Relaxed structures: Hf4RhPd3

In Hf4RhPd3, one Pd atom in 12 (site 2 of 3) was replaced by Ni or Zn. All runs used one cell of 32 atoms, in which the atoms and the lattice relaxed.

Ni substituting for Pd (site 2 of 3) in Hf4RhPd3 (Pm), 1 in 12, relaxed in r2SCAN:
32
Lattice="0 -8.7628 0 5.3543 -4.3814 6.1724 -5.3883 4.3814 6.1617" pbc="T T T"
Pd -1.054 -2.191 1.307
Pd -1.087 -6.572 1.45
Hf 1.553 -6.572 2.141
Hf 1.525 -2.191 2.103
Hf -1.211 -4.354 3.085
Hf -1.211 -0.027 3.085
Pd 1.575 -8.771 3.881
Pd 1.575 -4.373 3.881
Pd -0.145 -6.572 4.421
Pd -0.125 -2.191 4.434
Hf 2.73 -10.953 5.259
Hf 2.621 -6.572 5.277
Hf -2.8 -2.191 5.292
Hf -2.786 2.191 5.272
Hf -0.014 -4.366 6.19
Hf -0.014 -0.015 6.19
Rh 2.55 -8.771 6.956
Rh -2.842 -4.382 6.961
Rh 2.55 -4.374 6.956
Rh -2.842 0 6.961
Pd -1.083 -6.572 7.501
Pd -1.093 -2.191 7.58
Hf 1.529 -6.572 8.299
Hf 1.533 -2.191 8.292
Hf -1.206 -4.455 9.26
Hf -1.206 0.074 9.26
Pd 1.529 -8.726 10.022
Pd 1.529 -4.418 10.022
Ni -0.116 -6.572 10.531
Pd -0.153 -2.191 10.578
Hf -0.049 -8.668 12.297
Hf -0.049 -4.476 12.297

Ni substituting for Pd (site 2 of 3) in Hf4RhPd3 (Pm), 1 in 12, relaxed in PBEsol:
32
Lattice="0 -8.7239 0 5.3494 -4.362 6.0678 -5.3886 4.362 6.0619" pbc="T T T"
Pd -1.06 -2.181 1.284
Pd -1.097 -6.543 1.452
Hf 1.55 -6.543 2.093
Hf 1.521 -2.181 2.057
Hf -1.23 -4.326 3.057
Hf -1.23 -0.036 3.057
Pd 1.557 -8.733 3.808
Pd 1.557 -4.353 3.808
Pd -0.139 -6.543 4.355
Pd -0.113 -2.181 4.376
Hf 2.738 -10.905 5.155
Hf 2.624 -6.543 5.163
Hf -2.791 -2.181 5.182
Hf -2.775 2.181 5.16
Hf -0.005 -4.349 6.104
Hf -0.005 -0.013 6.104
Rh 2.561 -8.733 6.829
Rh -2.828 -4.362 6.835
Rh 2.561 -4.353 6.829
Rh -2.828 0 6.835
Pd -1.095 -6.543 7.381
Pd -1.104 -2.181 7.459
Hf 1.522 -6.543 8.145
Hf 1.524 -2.181 8.141
Hf -1.227 -4.428 9.123
Hf -1.227 0.066 9.123
Pd 1.506 -8.69 9.847
Pd 1.506 -4.396 9.847
Ni -0.112 -6.543 10.352
Pd -0.148 -2.181 10.419
Hf -0.042 -8.625 12.114
Hf -0.042 -4.46 12.114

Zn substituting for Pd (site 2 of 3) in Hf4RhPd3 (Pm), 1 in 12, relaxed in r2SCAN:
32
Lattice="0 -8.797 0 5.4116 -4.3985 6.1343 -5.4337 4.3985 6.1122" pbc="T T T"
Hf 0.011 -8.791 0.03
Hf 0.011 -4.405 0.03
Pd -1.073 -2.199 1.344
Pd -1.081 -6.598 1.396
Hf 1.555 -6.598 2.079
Hf 1.565 -2.199 2.097
Hf -1.255 -4.401 3.078
Hf -1.255 0.002 3.078
Pd 1.554 -8.793 3.826
Pd 1.554 -4.403 3.826
Pd -0.145 -6.598 4.389
Pd -0.127 -2.199 4.391
Hf 2.659 -6.598 5.211
Hf -2.743 -2.199 5.243
Hf 2.672 -2.199 5.234
Hf -2.8 2.199 5.233
Hf 0.016 -8.795 6.157
Hf 0.016 -4.4 6.157
Rh 2.596 -8.804 6.888
Rh -2.827 -4.404 6.894
Rh 2.596 -4.392 6.888
Rh -2.827 0.006 6.894
Pd -1.071 -6.598 7.485
Pd -1.081 -2.199 7.514
Hf 1.608 -6.598 8.195
Hf 1.571 -2.199 8.237
Hf -1.276 -4.414 9.186
Hf -1.276 0.015 9.186
Pd 1.525 -8.741 9.968
Pd 1.525 -4.455 9.968
Zn -0.089 -6.598 10.48
Pd -0.122 -2.199 10.498

Zn substituting for Pd (site 2 of 3) in Hf4RhPd3 (Pm), 1 in 12, relaxed in PBEsol:
32
Lattice="0 -8.7683 0 5.3951 -4.3842 6.0167 -5.4364 4.3842 6.0121" pbc="T T T"
Hf 0.019 -8.759 0.05
Hf 0.019 -4.393 0.05
Pd -1.085 -2.192 1.325
Pd -1.096 -6.576 1.394
Hf 1.547 -6.576 2.024
Hf 1.556 -2.192 2.042
Hf -1.276 -4.379 3.046
Hf -1.276 -0.005 3.046
Pd 1.528 -8.763 3.743
Pd 1.528 -4.389 3.743
Pd -0.137 -6.576 4.319
Pd -0.114 -2.192 4.322
Hf 2.656 -6.576 5.09
Hf -2.734 -2.192 5.129
Hf 2.683 -2.192 5.111
Hf -2.785 2.192 5.118
Hf 0.01 -8.77 6.064
Hf 0.01 -4.383 6.064
Rh 2.594 -8.775 6.748
Rh 2.594 -4.377 6.748
Rh -2.818 -4.39 6.762
Rh -2.818 0.005 6.762
Pd -1.092 -6.576 7.364
Pd -1.104 -2.192 7.398
Hf 1.586 -6.576 8.032
Hf 1.549 -2.192 8.073
Hf -1.305 -4.4 9.051
Hf -1.305 0.016 9.051
Pd 1.489 -8.719 9.78
Pd 1.489 -4.434 9.78
Zn -0.088 -6.576 10.304
Pd -0.127 -2.192 10.325
